Relaxed surfaces of C6TiHf5 (C2/m)

Miller indices refer to the conventional cell with roughly a = 5.6 Å, b = 9.7 Å, c = 5.6 Å, beta = 109.5°. A slab's termination, or an adsorbate's site, needn't be the most stable one. Unless it was free, the lattice is the bulk crystal's, which may come from another functional.

A (131) slab with H added as an adsorbate (C24HHf20Ti4), relaxed in RPBE with the first 24 atoms held:
49
Lattice="7.3246 0 0 2.9309 8.7907 0 0 0 22.0183" pbc="T T F"
C 5.128 8.06 6.246
C 5.138 0.773 6.28
C 8.014 2.215 6.281
C 3.698 3.649 6.275
C 6.583 5.088 6.28
C 9.52 6.591 6.295
Hf 7.312 0.012 6.358
Hf 2.946 1.478 6.359
Hf 8.776 4.392 6.359
Hf 4.394 5.844 6.354
Hf 7.334 7.323 6.359
Ti 5.862 2.929 6.466
Hf 5.123 0.727 8.625
C 2.928 1.465 8.627
Hf 0.738 2.195 8.625
C 5.859 2.93 8.583
Hf 3.656 3.665 8.623
C 8.799 4.428 8.593
Hf 6.598 5.132 8.609
C 4.358 5.874 8.59
Ti 2.199 6.594 8.619
C 7.358 7.315 8.589
Hf 5.121 8.061 8.619
C 2.922 8.758 8.595
Hf 7.324 0.001 10.895
C 5.091 0.744 10.927
Ti 2.924 1.466 10.878
C 0.766 2.184 10.925
Hf 5.855 2.922 10.904
C 3.651 3.637 10.937
Hf 1.473 4.391 10.885
C 6.592 5.127 10.947
Hf 4.391 5.864 10.907
C 2.203 6.593 10.909
Hf 7.324 7.336 10.887
C 5.133 8.088 10.934
Ti 6.652 5.101 13.036
Hf 3.657 3.622 13.143
Hf 9.46 6.601 13.148
Hf 5.144 8.094 13.143
Hf 5.116 0.74 13.155
C 2.925 1.469 13.228
Hf 8.048 2.21 13.156
C 5.865 2.964 13.237
C 8.728 4.411 13.237
C 7.313 7.295 13.239
C 7.318 0.005 13.271
C 4.42 5.846 13.288
H 4.599 5.811 14.4

A (131) slab with O added as an adsorbate (C24Hf20OTi4), relaxed in RPBE with the first 24 atoms held:
49
Lattice="7.3246 0 0 2.9309 8.7907 0 0 0 22.0183" pbc="T T F"
C 5.128 8.06 6.246
C 5.138 0.773 6.28
C 8.014 2.215 6.281
C 3.698 3.649 6.275
C 6.583 5.088 6.28
C 9.52 6.591 6.295
Hf 7.312 0.012 6.358
Hf 2.946 1.478 6.359
Hf 8.776 4.392 6.359
Hf 4.394 5.844 6.354
Hf 7.334 7.323 6.359
Ti 5.862 2.929 6.466
Hf 5.123 0.727 8.625
C 2.928 1.465 8.627
Hf 0.738 2.195 8.625
C 5.859 2.93 8.583
Hf 3.656 3.665 8.623
C 8.799 4.428 8.593
Hf 6.598 5.132 8.609
C 4.358 5.874 8.59
Ti 2.199 6.594 8.619
C 7.358 7.315 8.589
Hf 5.121 8.061 8.619
C 2.922 8.758 8.595
C 5.097 0.745 10.931
Ti 2.931 1.48 10.882
C 0.768 2.181 10.919
Hf 5.852 2.923 10.9
C 3.653 3.621 10.923
Hf 1.482 4.396 10.892
C 6.588 5.13 10.94
Hf 4.376 5.855 10.927
C 9.522 6.6 10.883
Hf 7.335 7.335 10.892
C 5.137 8.087 10.936
Hf 2.936 8.789 10.895
Ti 6.67 5.092 13.03
Hf 8.046 2.211 13.15
Hf 5.169 8.123 13.147
Hf 5.129 0.742 13.157
C 2.937 1.482 13.23
C 5.861 2.961 13.233
Hf 3.671 3.643 13.19
C 8.667 4.392 13.185
Hf 9.487 6.595 13.193
C 7.324 7.297 13.237
C 7.321 0 13.265
C 4.465 5.859 13.269
O 3.721 5.511 14.423

A (131) slab with O added as an adsorbate (C24Hf20OTi4), relaxed in RPBE with the first 24 atoms held:
49
Lattice="7.3246 0 0 2.9309 8.7907 0 0 0 22.0183" pbc="T T F"
C 5.128 8.06 6.246
C 5.138 0.773 6.28
C 8.014 2.215 6.281
C 3.698 3.649 6.275
C 6.583 5.088 6.28
C 9.52 6.591 6.295
Hf 7.312 0.012 6.358
Hf 2.946 1.478 6.359
Hf 8.776 4.392 6.359
Hf 4.394 5.844 6.354
Hf 7.334 7.323 6.359
Ti 5.862 2.929 6.466
Hf 5.123 0.727 8.625
C 2.928 1.465 8.627
Hf 0.738 2.195 8.625
C 5.859 2.93 8.583
Hf 3.656 3.665 8.623
C 8.799 4.428 8.593
Hf 6.598 5.132 8.609
C 4.358 5.874 8.59
Ti 2.199 6.594 8.619
C 7.358 7.315 8.589
Hf 5.121 8.061 8.619
C 2.922 8.758 8.595
Hf 0.005 0 10.889
C 5.092 0.748 10.92
Ti 2.92 1.453 10.877
C 0.762 2.182 10.931
Hf 5.851 2.924 10.903
C 3.649 3.635 10.938
Hf 8.787 4.393 10.891
C 6.594 5.12 10.931
Hf 4.405 5.87 10.918
C 2.205 6.591 10.902
Hf 7.314 7.331 10.898
C 5.134 8.101 10.921
Hf 5.122 0.739 13.146
Hf 3.631 3.589 13.145
Ti 6.611 5.088 13.096
Hf 9.449 6.61 13.141
C 2.922 1.46 13.237
Hf 8.042 2.204 13.161
C 5.87 2.977 13.237
C 8.73 4.408 13.239
C 7.385 7.355 13.188
Hf 5.144 8.076 13.188
C 0.01 0.002 13.273
C 4.409 5.821 13.287
O 5.227 6.149 14.368

A (10-1) slab with H added as an adsorbate (C24HHf20Ti4), relaxed in RPBE with the first 24 atoms held:
49
Lattice="6.552 0 0 0 9.8256 0 0 0 22.0135" pbc="T T F"
C 3.272 0 6.246
C 0.003 0 6.289
C 3.306 3.311 6.276
C 6.525 3.307 6.275
C 3.306 6.515 6.276
C 6.525 6.519 6.275
Hf 1.629 1.64 6.356
Hf 4.921 1.654 6.354
Hf 1.638 4.913 6.36
Hf 1.629 8.186 6.356
Hf 4.921 8.172 6.354
Ti 4.911 4.913 6.464
Hf 3.278 0 8.601
Ti 6.549 0 8.619
C 1.614 1.614 8.586
C 4.939 1.612 8.589
Hf 0.004 3.275 8.622
Hf 3.271 3.277 8.623
C 1.64 4.913 8.634
C 4.911 4.913 8.584
Hf 3.271 6.548 8.623
Hf 0.004 6.551 8.622
C 1.614 8.211 8.586
C 4.939 8.213 8.589
C 3.278 0.001 10.941
Hf 1.634 1.647 10.875
Hf 4.919 1.639 10.889
C 0.029 3.298 10.929
C 3.249 3.301 10.925
Ti 1.641 4.896 10.878
Hf 4.914 4.909 10.907
C 0.019 6.531 10.939
C 3.257 6.529 10.937
Hf 1.632 8.186 10.888
Hf 4.916 8.191 10.902
C 6.546 9.821 10.899
Ti 3.233 0.049 13.033
Hf 0.032 0.024 13.137
Hf 0.04 6.512 13.145
Hf 3.244 6.526 13.142
C 1.678 1.595 13.233
C 4.889 1.608 13.239
Hf 0.007 3.268 13.155
Hf 3.277 3.258 13.156
C 1.639 4.9 13.233
C 1.664 8.216 13.238
C 4.922 4.901 13.266
C 4.892 8.21 13.288
H 4.779 8.314 14.403

A (10-1) slab with O added as an adsorbate (C24Hf20OTi4), relaxed in RPBE with the first 24 atoms held:
49
Lattice="6.552 0 0 0 9.8256 0 0 0 22.0135" pbc="T T F"
C 3.272 0 6.246
C 0.003 0 6.289
C 3.306 3.311 6.276
C 6.525 3.307 6.275
C 3.306 6.515 6.276
C 6.525 6.519 6.275
Hf 1.629 1.64 6.356
Hf 4.921 1.654 6.354
Hf 1.638 4.913 6.36
Hf 1.629 8.186 6.356
Hf 4.921 8.172 6.354
Ti 4.911 4.913 6.464
Hf 3.278 0 8.601
Ti 6.549 0 8.619
C 1.614 1.614 8.586
C 4.939 1.612 8.589
Hf 0.004 3.275 8.622
Hf 3.271 3.277 8.623
C 1.64 4.913 8.634
C 4.911 4.913 8.584
Hf 3.271 6.548 8.623
Hf 0.004 6.551 8.622
C 1.614 8.211 8.586
C 4.939 8.213 8.589
Hf 1.624 1.638 10.898
Hf 4.938 1.635 10.908
C 0.02 3.307 10.926
C 3.253 3.303 10.929
Ti 1.628 4.921 10.878
Hf 4.909 4.915 10.908
C 0.025 6.525 10.93
C 3.246 6.527 10.926
Hf 1.624 8.183 10.877
Hf 4.916 8.19 10.891
C 3.281 9.824 10.932
C 6.546 9.819 10.876
Ti 3.213 9.789 13.024
Hf 3.224 3.314 13.134
C 1.744 1.58 13.176
Hf 0.008 3.294 13.187
C 1.626 4.91 13.229
Hf 3.265 6.575 13.159
Hf 6.549 6.556 13.158
C 1.663 8.221 13.239
C 4.899 8.206 13.23
Hf 0.017 9.809 13.187
C 4.833 1.588 13.303
C 4.922 4.908 13.263
O 5.694 1.628 14.425

A (10-1) slab with O added as an adsorbate (C24Hf20OTi4), relaxed in RPBE with the first 24 atoms held:
49
Lattice="6.552 0 0 0 9.8256 0 0 0 22.0135" pbc="T T F"
C 3.272 0 6.246
C 0.003 0 6.289
C 3.306 3.311 6.276
C 6.525 3.307 6.275
C 3.306 6.515 6.276
C 6.525 6.519 6.275
Hf 1.629 1.64 6.356
Hf 4.921 1.654 6.354
Hf 1.638 4.913 6.36
Hf 1.629 8.186 6.356
Hf 4.921 8.172 6.354
Ti 4.911 4.913 6.464
Hf 3.278 0 8.601
Ti 6.549 0 8.619
C 1.614 1.614 8.586
C 4.939 1.612 8.589
Hf 0.004 3.275 8.622
Hf 3.271 3.277 8.623
C 1.64 4.913 8.634
C 4.911 4.913 8.584
Hf 3.271 6.548 8.623
Hf 0.004 6.551 8.622
C 1.614 8.211 8.586
C 4.939 8.213 8.589
C 6.549 0 10.889
Hf 1.641 1.64 10.904
Hf 4.895 1.635 10.9
C 0.016 3.3 10.927
C 3.253 3.309 10.926
Ti 1.651 4.922 10.874
Hf 4.915 4.915 10.907
C 0.03 6.528 10.93
C 3.251 6.523 10.928
Hf 1.644 8.183 10.878
Hf 4.924 8.191 10.887
C 3.285 9.816 10.926
Hf 0.046 3.323 13.134
Hf 0.056 9.79 13.132
Ti 3.281 9.777 13.09
C 1.564 1.637 13.179
Hf 3.25 3.289 13.185
C 1.642 4.925 13.239
Hf 0.017 6.554 13.156
Hf 3.283 6.564 13.159
C 1.684 8.229 13.236
C 4.875 8.229 13.238
C 4.927 1.607 13.329
C 4.911 4.922 13.262
O 4.003 1.514 14.367
